Relaxed structures: amorphous SiO2/HfO2 with an oxide layer of 75% Pa and 25% Zr

Each slab has the added oxide between SiO2 below and HfO2 above. Learned potentials melted, quenched and relaxed it. DFT then relaxed only its middle, for up to 12 steps.

A slab (Hf24O115Pa6Si24Zr2), relaxed in r2SCAN:
171
Lattice="10.5 0 0 0 10.5 0 0 0 30" pbc="T T F"
O 3.506 0.895 5.362
O 6.03 0.002 5.489
O 0.724 1.404 5.512
O 8.492 1.073 5.59
O 3.828 8.836 5.801
Si 4.524 10.298 6.025
Si 2.151 1.126 6.245
Si 7.138 0.727 6.435
Si 9.848 1.529 6.369
O 7.426 4.479 6.418
O 1.508 7.546 6.362
O 4.62 3.964 6.474
O 1.972 4.996 6.571
O 9.909 5.659 6.652
O 9.697 3.078 6.776
Si 2.565 8.672 6.845
O 6.497 2.115 7.005
Si 0.924 6.165 7.036
O 1.912 10.171 6.967
O 2.488 2.455 7.141
Si 6.124 3.7 7.077
Si 3.104 3.962 7.141
Si 8.919 4.444 7.124
O 7.571 10.186 7.618
O 4.598 0.019 7.663
O 9.974 0.565 7.682
O 3.237 8.404 8.319
Si 8.942 10.105 8.5
O 6.092 4.233 8.62
O 3.309 4.565 8.606
O 0.801 6.593 8.605
O 8.658 4.427 8.742
O 9.435 8.549 8.735
Si 4.135 9.627 8.948
Si -0.001 7.634 9.547
Si 7.356 4.147 9.647
O 5.399 9.147 9.846
O 8.68 0.283 9.949
Si 2.772 4.616 10.116
O 3.097 10.22 10.084
O 7.492 2.661 10.26
O 1.223 4.136 10.335
O 0.93 8.7 10.328
O 2.88 6.193 10.494
O 9.692 6.674 10.543
O 7.381 5.269 10.808
O 7.425 7.894 10.847
Si 8.561 1.599 10.885
O 10.032 2.246 11.046
O 3.776 3.743 11.037
Si 2.117 9.429 11.125
Si 8.25 6.571 11.242
Si 5.953 8.432 11.195
Si 0.462 3.448 11.614
O 5.08 7.125 11.639
Si 3.512 6.769 11.848
O 2.838 8.263 12.061
O 7.908 1.179 12.313
O 9.927 4.404 12.447
O 1.685 10.386 12.365
O 4.491 1.293 12.484
O 1.619 3.012 12.632
O 6.035 9.307 12.567
O 8.569 6.565 12.832
Zr 3.593 3.085 12.872
O 3.223 5.656 12.988
Pa 6.21 0.958 13.546
Si 9.667 5.581 13.529
O 5.645 3.077 13.786
O 0.569 6.293 13.927
O 6.041 5.855 13.97
Pa 2.307 9.864 14.332
O 3.796 7.689 14.542
O 2.668 1.578 14.563
Pa 5.893 7.932 14.639
O 0.302 9.174 14.693
Hf 2.335 5.948 14.833
O 7.917 8.862 14.792
O 4.919 10.191 14.785
O 8.853 5.071 14.898
O 3.372 4.043 15.032
Pa 6.435 4.396 15.344
O 7.299 1.632 15.526
Si 9.381 9.126 15.555
Si 3.057 2.584 15.801
O 0.96 4.884 16.017
O 9.365 0.166 16.123
O 6.315 6.385 16.328
O 2.657 9.872 16.303
O 4.42 1.978 16.425
O 2.225 7.104 16.493
Si 8.495 1.443 16.638
O 9.473 7.939 16.697
O 5.67 8.75 16.711
Zr 4.669 0.012 16.928
Pa 9.845 5.372 16.92
O 2.003 2.696 16.974
O 9.218 2.915 16.953
O 6.178 3.748 17.154
Hf 6.227 7.353 18.107
O 8.282 1.06 18.239
O 8.156 6.149 18.282
Pa 2.326 8.045 18.312
O 5.796 0.714 18.427
O 0.396 6.661 18.478
O 4.221 6.979 18.489
O 3.764 9.631 18.582
O 0.336 4.208 18.695
O 3.994 4.259 18.719
O 7.493 8.821 18.746
O 0.479 9.262 18.73
Hf 2.236 3.089 18.897
Hf 5.573 2.808 19.046
Hf 9.32 8.022 18.962
Hf 9.384 2.646 19.175
O 7.552 3.543 19.231
O 0.824 1.704 19.358
O 3.652 1.851 19.503
O 6.075 6.502 19.997
Hf 7.4 0.108 20.074
Hf 4.146 5.623 20.178
O 2.312 6.714 20.175
Hf 0.418 0.033 20.335
Hf 4.274 0.119 20.318
Hf 7.649 5.252 20.294
Hf 0.562 5.541 20.316
O 9.293 6.623 20.497
O 9.13 1.247 20.566
O 5.998 1.49 20.641
O 2.202 4.181 20.697
O 5.653 4.162 20.727
O 9.259 9.281 20.658
O 5.807 9.38 20.748
O 2.312 9.713 20.723
O 9.448 4.081 20.774
O 4.044 0.049 22.398
O 7.548 0.05 22.399
O 0.549 0.051 22.394
O 0.551 5.299 22.39
O 4.036 5.3 22.39
O 7.54 5.299 22.386
O 0.55 2.773 22.593
O 4.047 2.773 22.591
O 7.552 2.774 22.588
O 0.544 8.025 22.585
O 4.043 8.024 22.591
O 7.545 8.024 22.582
Hf 2.298 3.891 22.878
Hf 5.797 3.889 22.872
Hf 9.301 3.888 22.875
Hf 2.293 9.141 22.879
Hf 5.795 9.141 22.882
Hf 9.296 9.141 22.878
Hf 0.55 1.302 23.982
Hf 4.049 1.304 23.981
Hf 7.55 1.306 23.981
Hf 0.544 6.555 23.975
Hf 4.041 6.551 23.976
Hf 7.543 6.554 23.971
O 5.791 5.26 24.341
O 9.294 5.263 24.342
O 2.296 0.01 24.353
O 5.798 0.011 24.355
O 9.303 0.011 24.352
O 2.3 2.453 24.409
O 5.801 2.453 24.401
O 9.299 2.454 24.408
O 2.294 5.261 24.352
O 2.29 7.704 24.405
O 5.795 7.701 24.403
O 9.291 7.703 24.402

A slab (Hf24O115Pa6Si24Zr2), relaxed in r2SCAN:
171
Lattice="10.5 0 0 0 10.5 0 0 0 29" pbc="T T F"
O 4.682 3.587 5.34
O 3.889 1.062 5.424
O 5.248 6.187 5.418
O 7.399 4.626 5.452
O 4.439 8.883 5.514
O 2.062 2.992 5.777
Si 5.783 4.693 5.835
O 0.279 1.008 5.857
O 9.86 3.636 6.028
Si 3.622 2.554 6.063
O 8.658 9.953 6.113
O 9.553 6.292 6.186
Si 5.192 7.603 6.212
Si 4.602 10.347 6.221
Si 0.587 2.57 6.349
O 6.201 0.14 6.389
Si 8.778 4.847 6.352
O 6.732 8.081 6.489
O 0.325 8.695 6.624
Si 10.162 10.208 6.654
Si 7.301 9.563 6.892
Si 10.303 7.266 7.277
O 5.727 4.439 7.428
O 4.367 7.405 7.582
O 3.867 2.398 7.683
O 4.069 10.345 7.767
O 8.222 4.952 7.899
O 1.017 6.368 7.893
O 0.714 2.523 7.964
O 10.142 0.188 8.208
O 9.318 7.638 8.522
O 7.586 9.566 8.494
Si 6.739 4.906 8.585
Si 4.22 1.172 8.709
O 6.842 6.694 8.687
Si 10.347 1.604 8.975
O 8.84 2.213 9.116
Si 4.479 6.776 9.056
Si 7.828 7.947 9.055
O 5.623 1.226 9.505
O 5.149 5.37 9.539
Si 1.424 6.07 9.516
O 2.974 6.47 9.59
O 3.07 0.914 9.87
O 7.131 4.121 9.947
O 5.027 8.078 9.886
O 1.234 4.528 10.031
O 0.558 1.959 10.396
Si 8.269 3.042 10.377
O 7.915 7.875 10.678
O 0.752 6.916 10.775
Si 5.821 1.81 11.017
O 4.91 3.149 11.025
Si 0.54 3.464 11.071
O 0.976 10.094 11.14
Si 2.529 0.15 11.206
O 9.447 3.804 11.151
O 7.4 2.033 11.28
Si 4.753 8.448 11.42
O 3.441 9.342 11.511
Pa 5.243 5.029 11.764
Si 7.681 8.695 12.038
O 6.106 9.155 12.044
O 8.774 9.897 12.022
O 4.583 7.031 12.182
O 5.325 0.99 12.288
Si 0.529 6.977 12.381
Si 10.384 9.939 12.36
O 2.674 1.066 12.531
O 1.13 3.381 12.561
O 7.188 4.712 12.684
O 9.817 6.028 12.885
O 0.178 8.452 12.93
O 4.182 4.224 13.301
O 1.845 6.6 13.319
O 7.679 7.735 13.368
O 0.119 0.576 13.472
Zr 1.562 1.887 13.886
Zr 5.646 0.701 14.166
O 7.456 1.789 14.226
Pa 8.186 5.674 14.172
O 5.826 6.141 14.339
O 4.403 9.448 14.481
O 9.494 4.001 14.949
Si 1.926 6.697 14.921
Hf 5.995 8.124 14.948
O 6.887 9.853 14.954
Hf 4.939 4.518 15.076
O 5.016 2.391 15.226
O 2.322 3.406 15.362
O 2.716 0.889 15.467
O 3.3 6.015 15.507
O 6.998 4.206 15.622
O 0.569 6.021 15.603
O 1.833 8.117 15.728
O 0.185 1.935 15.882
Pa 8.196 2.396 15.915
O 7.448 7.136 16.068
Hf 3.228 9.55 16.099
Hf 0.647 4.037 16.153
O 4.683 7.996 16.648
Hf 3.736 2.247 16.765
O 4.364 4.271 17.064
O 4.421 0.309 17.242
O 6.84 1.3 17.22
O 9.646 3.322 17.565
Hf 3.857 6.303 17.55
O 1.782 5.25 17.721
O 9.308 8.257 17.744
O 1.804 10.114 17.721
O 9.227 0.358 17.893
Pa 0.439 1.39 18.033
O 2.142 2.719 18.017
O 9.193 5.752 17.959
Hf 7.521 6.997 18.028
Pa 0.453 7.058 17.951
O 5.752 6.007 18.159
O 2.67 7.67 18.556
Pa 5.85 0.515 18.848
O 4.831 2.471 18.826
O 7.159 8.753 18.937
O 7.402 3.22 19.169
Hf 5.723 4.288 19.345
Hf 9.076 4.225 19.418
Hf 9.029 9.533 19.404
Hf 1.918 4.186 19.518
Hf 2.193 9.39 19.546
O 3.782 5.19 19.727
O 0.347 8.284 19.666
O 0.279 2.978 19.753
O 3.86 0.027 19.902
O 0.498 0.24 19.928
O 0.464 5.571 19.892
O 7.497 5.66 19.922
O 7.625 0.501 20.001
O 2.166 4.335 21.58
O 5.665 4.335 21.58
O 9.16 4.337 21.583
O 2.176 9.585 21.576
O 5.677 9.585 21.581
O 9.171 9.587 21.577
O 2.168 1.614 21.77
O 5.67 1.613 21.777
O 9.168 1.617 21.774
O 2.17 6.864 21.774
O 5.672 6.864 21.776
O 9.171 6.864 21.775
Hf 0.418 0.502 22.056
Hf 3.919 0.5 22.06
Hf 7.42 0.5 22.063
Hf 7.419 5.749 22.064
Hf 0.418 5.751 22.063
Hf 3.919 5.751 22.061
Hf 2.166 3.086 23.163
Hf 5.666 3.088 23.166
Hf 9.166 3.087 23.167
Hf 2.172 8.338 23.162
Hf 5.674 8.338 23.167
Hf 9.173 8.338 23.164
O 0.411 4.382 23.537
O 3.915 4.385 23.538
O 7.409 4.382 23.541
O 0.422 9.633 23.529
O 3.924 9.636 23.538
O 7.425 9.634 23.539
O 0.418 1.939 23.587
O 3.914 1.942 23.586
O 7.417 1.94 23.591
O 0.423 7.191 23.59
O 3.921 7.194 23.586
O 7.423 7.19 23.592

A slab (Hf24O115Pa6Si24Zr2), relaxed in r2SCAN:
171
Lattice="10.5 0 0 0 10.5 0 0 0 29" pbc="T T F"
O 6.951 3.549 5.037
O 6.337 0.711 5.107
O 4.456 2.57 5.408
O 8.089 6.135 5.363
O 9.718 8.455 5.42
Si 6.037 2.273 5.548
O 7.079 8.586 5.589
O 1.895 8.942 5.571
O 0.237 0.528 5.714
O 2.039 2.406 6.044
Si 7.242 4.876 6.009
Si 8.378 7.651 5.955
Si 0.393 9.435 6.013
Si 6.135 9.835 6.028
O 3.613 6.975 6.099
O 4.548 9.423 6.078
O 5.799 5.492 6.403
Si 3.227 8.515 6.426
O 9.952 2.892 6.535
Si 0.662 1.818 6.62
Si 3.451 2.865 6.663
O 3.433 4.455 6.945
Si 4.321 5.8 6.969
O 6.229 2.314 7.146
O 8.01 4.345 7.354
O 8.595 7.397 7.542
O 6.647 10.227 7.526
O 0.296 9.447 7.626
Si 8.977 3.139 7.818
O 2.76 8.645 8
Si 6.831 1.205 8.147
O 3.767 2.085 8.081
O 0.946 1.65 8.231
O 8.358 1.677 8.249
O 4.397 6.359 8.466
Si 1.286 8.733 8.688
O 0.512 7.299 8.864
Si 9.372 7.302 8.953
O 9.849 3.402 9.183
O 6 1.401 9.49
Si 4.369 1.502 9.465
O 3.863 10.481 9.567
Si 0.565 2.38 9.664
O 9.011 5.969 9.815
O 8.882 8.545 9.896
Si 3.892 6.538 9.974
O 1.783 3.365 10.132
O 1.586 9.319 10.174
O 2.475 5.873 10.343
O 5.066 5.555 10.538
O 3.902 8.069 10.536
Si 3.167 9.533 10.667
O 0.353 1.37 10.93
O 4.093 2.271 10.857
Si 1.868 4.607 11.158
Si 9.461 5.684 11.356
Si 8.599 8.386 11.491
O 0.334 4.915 11.583
O 7.166 7.734 11.85
O 8.229 4.965 12.121
O 9.632 7.187 12.074
O 3.064 10.377 12.052
O 9.023 9.752 12.245
Pa 6.021 5.869 12.27
O 6.082 0.219 12.442
O 2.737 4.379 12.534
O 5.93 3.633 12.674
Pa 0.637 0.219 12.838
Pa 4.72 1.644 12.775
O 4.149 6.578 12.874
O 8.798 1.868 13.257
Si 3.161 5.54 13.67
O 1.449 8.967 13.747
Zr 7.73 0.125 13.861
O 1.666 1.717 13.889
Pa 7.798 3.497 14.024
O 1.792 6.33 14.002
O 6.739 5.713 14.249
O 6.39 1.749 14.27
O 7.795 8.747 14.524
O 9.938 0.067 14.657
O 9.215 4.817 14.736
Pa 8.709 6.915 14.652
O 4.099 4.955 14.839
Si 1.513 7.719 14.832
O 3.974 1.826 14.934
Si 2.376 1.887 15.393
O 10.485 7.648 15.398
O 5.489 10.208 15.81
O 5.144 7.519 15.882
O 7.838 0.798 15.961
O 6.622 3.679 15.986
O 2.167 3.291 16.148
Hf 5.557 5.607 16.136
O 2.477 7.698 16.094
O 1.851 0.623 16.284
Hf 5.752 1.664 16.289
O 7.613 6.712 16.352
Si 5.275 8.889 16.673
Pa 9.636 0.286 16.842
O 9.44 2.34 17.613
O 3.975 5.511 17.624
O 4.203 1.693 17.676
O 9.185 8.823 17.704
O 4.009 9.136 17.735
O 6.415 8.719 17.869
O 1.389 5.583 18.017
O 6.685 2.075 18.066
Zr 2.545 3.869 18.061
O 6.485 5.405 18.083
O 9.047 5.466 18.12
Hf 2.576 7.286 18.066
O 1.399 9.081 18.102
Hf 2.615 0.271 18.297
Hf 7.926 7.235 18.333
O 1.62 2.034 18.391
Hf 7.93 3.735 18.38
O 9.615 0.318 19.073
O 4.087 3.694 19.491
O 4.074 7.266 19.528
Hf 5.317 1.899 19.553
Hf 0.047 2.085 19.593
Hf 5.132 5.473 19.561
Hf 10.497 5.531 19.566
Hf 0.013 8.977 19.568
Hf 5.296 9.065 19.617
O 4.035 0.223 19.77
O 9.342 7.31 19.817
O 9.296 3.682 19.858
O 1.366 7.266 19.941
O 6.611 3.742 20.026
O 1.335 3.889 19.974
O 6.616 7.261 20.004
O 1.365 0.199 20.077
O 6.529 0.194 20.058
O 0.188 2.002 21.674
O 5.437 2.003 21.681
O 0.188 5.503 21.675
O 5.437 5.502 21.681
O 0.189 9.002 21.676
O 5.438 9.002 21.68
O 2.715 1.998 21.876
O 7.963 1.998 21.876
O 2.716 5.498 21.874
O 7.964 5.499 21.875
O 2.717 8.998 21.872
O 7.966 8.997 21.877
Hf 1.604 0.248 22.16
Hf 6.853 0.247 22.165
Hf 1.603 3.748 22.159
Hf 6.852 3.748 22.165
Hf 1.603 7.248 22.159
Hf 6.852 7.248 22.165
Hf 4.188 1.996 23.265
Hf 9.441 1.997 23.26
Hf 4.188 5.497 23.265
Hf 9.44 5.497 23.261
Hf 4.188 8.996 23.264
Hf 9.441 8.996 23.262
O 5.484 0.249 23.637
O 0.235 0.251 23.633
O 0.235 3.749 23.631
O 5.484 3.749 23.639
O 0.236 7.25 23.633
O 5.484 7.251 23.639
O 3.043 0.247 23.687
O 8.295 0.247 23.688
O 3.043 3.748 23.687
O 8.295 3.748 23.687
O 3.042 7.247 23.686
O 8.295 7.247 23.689

A slab (Hf24O115Pa6Si24Zr2), relaxed in r2SCAN:
171
Lattice="10.5 0 0 0 10.5 0 0 0 30" pbc="T T F"
O 7.549 8.555 5.342
O 9.002 6.321 5.524
O 10.416 8.448 5.479
O 5.518 10.246 5.686
O 6.22 2.295 5.874
Si 8.935 7.883 5.883
O 3.552 1.296 5.984
O 8.865 1.651 6.067
O 2.024 6.709 6.136
O 2.268 9.375 6.095
O 0.997 1.225 6.212
O 8.237 4.099 6.333
O 0.493 4.634 6.282
Si 5.123 1.172 6.364
Si 1.264 8.144 6.383
Si 6.49 9.203 6.421
Si 2.34 0.419 6.618
Si 7.66 2.62 6.586
Si 9.44 5.14 6.552
Si 10.136 1.412 7.037
Si 1.809 5.321 7.002
O 3.163 4.462 7.305
O 5.609 8.139 7.277
O 8.773 8.165 7.492
O 7.305 10.165 7.469
O 9.89 0.076 7.915
O 0.75 8.021 7.932
O 5.156 1.197 8.002
O 9.471 5.821 8.029
O 10.246 2.674 8.066
O 2.434 0.303 8.228
O 7.465 2.416 8.19
Si 8.641 9.618 8.194
O 1.423 5.681 8.555
O 5.323 3.706 8.702
Si 4.047 4.688 8.697
O 4.529 6.225 8.708
Si 0.167 6.698 8.728
Si 5.025 7.752 8.752
Si 6.013 2.256 8.899
O 3.753 8.69 9.169
Si 3.106 10.11 9.577
Si 10.083 2.856 9.71
O 6.194 7.939 9.793
O 8.365 9.472 9.776
O 3.357 4.429 10.116
O 0.969 3.511 10.171
O 8.827 3.784 10.199
O 10.13 6.96 10.197
O 4.222 0.552 10.329
O 6.434 1.823 10.376
O 9.901 1.521 10.683
Si 7.205 8.786 10.687
O 2.029 9.769 10.767
Si 2.149 4.082 11.094
Si 5.526 0.783 11.294
O 6.374 9.919 11.492
Si 9.353 6.997 11.618
O 7.864 7.632 11.587
O 1.653 5.315 12.057
O 2.632 3.004 12.191
Pa 8.007 3.713 12.156
Si 10.104 1.418 12.318
O 6.423 4.98 12.378
O 9.294 5.555 12.37
O 10.164 8.147 12.389
Si 2.08 10.017 12.38
O 5.462 1.766 12.574
O 0.92 0.61 12.727
O 3.477 0.122 12.842
O 10.139 2.999 12.84
O 8.797 0.801 13.05
O 1.819 8.803 13.45
Zr 3.728 1.988 13.537
Si 0.339 8.284 13.824
Pa 0.983 4.726 13.982
O 7.674 3.753 14.194
Pa 6.07 5.336 14.489
O 6.397 10.312 14.521
O 4.691 3.61 14.585
O 0.296 6.844 14.57
O 7.741 6.915 14.601
O 4.778 6.905 14.708
O 2.046 2.969 14.807
O 9.88 9.115 14.838
Zr 8.332 0.028 14.929
O 2.6 5.496 15.156
O 4.126 1.084 15.427
Si 5.332 0.047 15.722
O 10.163 4.721 15.703
O 9.033 1.579 15.892
Pa 8.944 7.05 16.114
Pa 3.364 3.486 16.433
O 7.702 5.033 16.449
Hf 3.635 6.89 16.387
O 4.976 9.072 16.42
Hf 8.943 3.367 16.601
O 5.022 5.218 16.592
O 8.049 9.074 16.614
O 6.329 0.824 16.819
O 2.032 7.983 17.02
O 2.347 2.104 17.532
O 2.511 5.103 17.586
O 7.188 6.983 17.581
O 7.46 3.224 18.079
O 10.329 3.345 18.102
Hf 6.444 5.037 18.133
Pa 6.422 8.837 18.142
O 10.034 6.833 18.272
O 4.679 7.125 18.324
O 4.886 3.346 18.481
Hf 6.26 1.679 18.644
Hf 1.113 8.385 18.694
O 0.247 10.315 18.658
O 5.042 10.462 18.695
Hf 0.857 5.069 18.849
Hf 0.976 1.809 19.009
O 7.71 0.537 19.234
O 1.921 6.645 19.619
O 7.92 8.545 19.731
O 1.846 3.667 19.831
O 7.365 5.614 19.79
O 2.678 8.952 19.752
O 2.625 1.377 20.122
Hf 3.808 7.015 20.146
Hf 3.755 3.268 20.225
Hf 8.885 6.759 20.22
Hf 9.272 10.25 20.166
Hf 3.905 10.371 20.282
O 4.568 5.136 20.543
O 10.285 1.455 20.635
O 5.17 1.71 20.606
O 10.267 5.32 20.559
O 10.331 8.49 20.596
O 5.071 8.587 20.671
O 3.835 3.358 22.312
O 9.087 3.361 22.302
O 3.836 6.855 22.312
O 9.087 6.854 22.302
O 3.84 10.355 22.31
O 9.09 10.353 22.302
O 1.114 3.35 22.504
O 6.362 3.354 22.507
O 1.115 6.849 22.506
O 6.364 6.852 22.508
O 1.117 10.35 22.501
O 6.364 10.352 22.503
Hf 0.005 1.599 22.786
Hf 5.252 1.602 22.796
Hf 0.001 5.1 22.789
Hf 5.249 5.104 22.797
Hf 0.004 8.599 22.787
Hf 5.253 8.603 22.795
Hf 2.585 3.349 23.896
Hf 7.839 3.353 23.89
Hf 2.587 6.849 23.896
Hf 7.84 6.851 23.891
Hf 2.587 10.349 23.893
Hf 7.841 10.351 23.888
O 1.44 1.598 24.317
O 3.882 1.603 24.267
O 6.695 1.602 24.317
O 9.134 1.605 24.256
O 1.439 5.097 24.319
O 3.88 5.104 24.27
O 6.693 5.102 24.32
O 9.133 5.105 24.263
O 1.44 8.601 24.318
O 3.882 8.602 24.267
O 6.694 8.604 24.318
O 9.135 8.601 24.258

A slab (Hf24O115Pa6Si24Zr2), relaxed in r2SCAN:
171
Lattice="10.5 0 0 0 10.5 0 0 0 29" pbc="T T F"
O 5.884 4.93 5.047
O 6.747 2.186 5.134
O 7.482 9.965 5.2
O 4.007 6.961 5.332
O 6.456 7.503 5.345
O 4.28 2.982 5.496
O 2.08 8.963 5.54
O 2.395 1.121 5.616
Si 5.82 3.424 5.703
O 1.711 3.65 5.7
O 1.597 6.34 5.669
Si 5.43 6.338 5.775
Si 7.099 0.85 6
Si 2.645 7.499 6.021
Si 7.484 8.54 6.011
Si 2.865 2.581 6.136
O 9.919 5.189 6.119
O 8.898 7.745 6.058
Si 1.023 4.974 6.311
Si 1.762 10.338 6.37
O 0.201 0.15 6.7
O 5.765 0.5 6.9
Si 9.241 6.435 6.948
O 8.332 1.097 7.02
O 6.34 3.605 7.244
O 5.428 6.012 7.39
O 7.943 5.783 7.64
O 2.886 7.628 7.626
O 7.07 8.876 7.56
O 3.097 2.569 7.736
Si 9.657 0.679 7.83
O 2.472 10.2 7.814
O 1.308 4.886 7.913
Si 6.574 5.019 8.027
O 10.321 6.966 8.07
Si 6.027 9.979 8.15
Si 3.154 8.936 8.548
O 10.076 2.051 8.625
Si 2.403 3.825 8.671
O 4.735 9.194 8.678
O 3.687 4.545 9.301
O 9.151 10.464 9.292
O 6.479 0.291 9.456
O 6.3 4.879 9.601
Si 0.007 6.953 9.685
Si 0.526 1.987 9.946
O 1.58 3.186 9.916
O 0.095 8.517 10.001
O 1.327 0.563 10.102
O 2.572 8.866 10.059
Si 4.839 5.189 10.241
O 1.404 6.352 10.27
O 4.459 6.772 10.347
O 9.265 6.247 10.486
Si 1.092 9.545 10.751
Si 9.169 0.488 10.885
Si 6.182 0.202 11.03
O 9.819 1.994 11.048
O 5.088 1.355 11.407
O 7.718 0.469 11.649
Pa 2.85 6.935 11.694
O 4.722 4.74 11.781
O 5.807 9.339 11.8
O 10.263 10.148 11.772
Si 8.638 6.424 11.989
O 7.999 7.907 12.125
O 1.689 8.845 12.22
O 7.582 5.288 12.438
O 1.885 5.344 12.725
O 2.736 0.956 12.802
Si 4.298 1.353 12.847
O 9.945 6.398 13.034
Zr 6.018 4.454 13.409
Si 0.562 5.345 13.604
Pa 7.056 9.102 13.612
O 4.615 2.729 13.685
O 3.474 7.406 13.705
O 5.208 0.372 13.803
Pa 1.278 10.252 13.889
O 10.461 3.905 14.005
O 9.656 9.495 14.302
O 5.284 5.766 14.642
O 7.925 7.481 14.659
O 6.798 3.317 14.832
O 7.435 0.531 14.926
O 0.364 1.233 14.924
Si 4.511 7.14 14.932
O 5.492 8.426 14.964
O 0.835 5.952 15.125
Zr 5.782 1.713 15.245
O 3.04 10.252 15.266
Pa 9.73 7.594 15.635
Hf 9.21 0.529 15.85
O 1.087 8.864 15.889
Pa 0.053 3.916 16.154
O 3.771 7.078 16.428
O 8.906 2.442 16.48
O 9.073 5.66 16.455
O 8.544 9.239 16.525
O 1.746 2.818 16.621
O 4.595 1.398 16.918
Pa 2.998 9.315 17.01
O 1.358 4.944 17.865
O 9.762 0.524 17.98
Hf 3.164 2.328 17.981
O 4.083 4.166 18.035
O 2.128 0.46 18.085
Hf 3.055 5.932 18.142
O 9.773 7.627 18.058
O 7.21 0.624 18.181
O 7.1 4.105 18.218
O 7.216 7.58 18.245
O 2.103 7.791 18.22
O 9.609 4.041 18.288
Hf 8.447 5.845 18.487
Hf 8.455 9.326 18.522
Hf 8.441 2.345 18.558
O 4.781 9.361 18.905
O 4.624 6.138 19.43
Hf 5.656 4.131 19.544
Hf 0.656 0.573 19.608
Hf 5.784 0.596 19.59
O 4.63 2.223 19.561
Hf 0.572 4.199 19.682
Hf 0.627 7.698 19.679
Hf 5.835 7.706 19.658
O 1.925 2.511 19.818
O 9.906 2.259 19.93
O 9.87 5.933 19.933
O 9.88 9.384 19.928
O 7.08 2.379 20.124
O 1.971 5.88 20.084
O 7.069 5.851 20.121
O 7.087 9.406 20.147
O 1.835 9.409 20.193
O 5.975 7.643 21.75
O 0.725 0.655 21.752
O 5.977 0.653 21.755
O 0.722 4.143 21.763
O 5.972 4.142 21.756
O 0.724 7.641 21.752
O 3.25 0.646 21.943
O 3.246 7.639 21.941
O 8.497 7.647 21.948
O 8.5 0.649 21.951
O 3.246 4.142 21.957
O 8.497 4.146 21.96
Hf 2.13 2.393 22.242
Hf 7.382 2.397 22.244
Hf 2.129 5.89 22.242
Hf 7.382 5.895 22.239
Hf 2.134 9.393 22.23
Hf 7.385 9.397 22.238
Hf 4.716 0.642 23.334
Hf 9.969 0.646 23.337
Hf 4.717 4.14 23.339
Hf 9.966 4.145 23.346
Hf 4.715 7.64 23.329
Hf 9.966 7.646 23.335
O 0.758 2.392 23.716
O 6.006 2.394 23.714
O 0.756 5.897 23.713
O 6.005 5.894 23.706
O 0.757 9.397 23.697
O 6.005 9.394 23.701
O 3.566 2.388 23.768
O 8.818 2.395 23.773
O 3.567 5.895 23.765
O 8.816 5.901 23.767
O 3.567 9.39 23.755
O 8.819 9.396 23.766
